Relaxed structures from a DFT study of the gas-phase ligand exchange Ni(CH2CHCH2)Cp + AlCl3 → NiCpCl + Al(CH2CHCH2)Cl2

They can include metastable forms and fragments. Learned potentials proposed many of the starting structures.

A free molecule (8 C, 10 H and 1 Ni atoms, singlet), relaxed in ωB97X-D3(BJ):
19
pbc="F F F"
Ni -0.14 -0.07 0.127
C -1.892 -0.993 0.166
H -1.658 -2.012 0.494
H -2.571 -0.917 -0.688
C -1.817 0.078 1.089
H -2.37 1.007 0.913
C -0.742 0.045 2.011
H -0.435 -0.909 2.455
H -0.518 0.935 2.605
C 1.707 -0.794 -0.593
H 2.138 -1.75 -0.299
C 0.797 -0.566 -1.662
H 0.427 -1.318 -2.359
C 0.518 0.849 -1.737
H -0.127 1.329 -2.472
C 1.181 1.474 -0.671
H 1.148 2.534 -0.418
C 1.872 0.452 0.077
H 2.483 0.625 0.963

An intermediate (1 Al, 8 C, 3 Cl, 10 H and 1 Ni atoms, singlet), relaxed in ωB97X-D3(BJ):
23
pbc="F F F"
Ni -0.07 -0.303 -0.554
C -1.977 0.314 -0.031
H -2.592 -0.579 0.111
H -2.235 0.959 -0.874
C -1.237 0.813 1.026
H -0.77 1.796 0.892
C -1.11 0.199 2.359
H -2.014 -0.372 2.626
H -0.911 0.958 3.129
C 1.919 -0.374 -1.297
H 2.69 -0.972 -0.814
C 1.018 -0.842 -2.342
H 1.021 -1.845 -2.768
C 0.137 0.194 -2.657
H -0.679 0.164 -3.377
C 0.438 1.284 -1.756
H -0.091 2.238 -1.728
C 1.613 0.963 -1.003
H 2.092 1.583 -0.248
Al 0.354 -1.136 2.448
Cl -0.054 -2.261 0.547
Cl 0.166 -2.507 4.045
Cl 2.294 -0.274 2.266

The reactants' complex (1 Al, 8 C, 3 Cl, 10 H and 1 Ni atoms, singlet), relaxed in ωB97X-D3(BJ):
23
pbc="F F F"
Ni -0.102 -0.343 -0.012
C -1.994 -0.857 -0.378
H -1.878 -1.874 -0.769
H -2.625 -0.178 -0.956
C -1.786 -0.605 0.994
H -2.214 0.284 1.465
C -0.732 -1.307 1.617
H -0.538 -2.35 1.348
H -0.378 -0.978 2.596
C 1.772 0.622 -0.121
H 2.238 1.362 0.529
C 1.936 -0.801 -0.02
H 2.46 -1.313 0.787
C 1.353 -1.41 -1.163
H 1.333 -2.477 -1.383
C 0.735 -0.384 -1.927
H 0.169 -0.519 -2.848
C 1.02 0.882 -1.314
H 0.804 1.859 -1.746
Al -0.252 2.185 0.645
Cl 1.061 3.786 0.163
Cl -2.143 2.542 -0.249
Cl -0.238 1.873 2.744
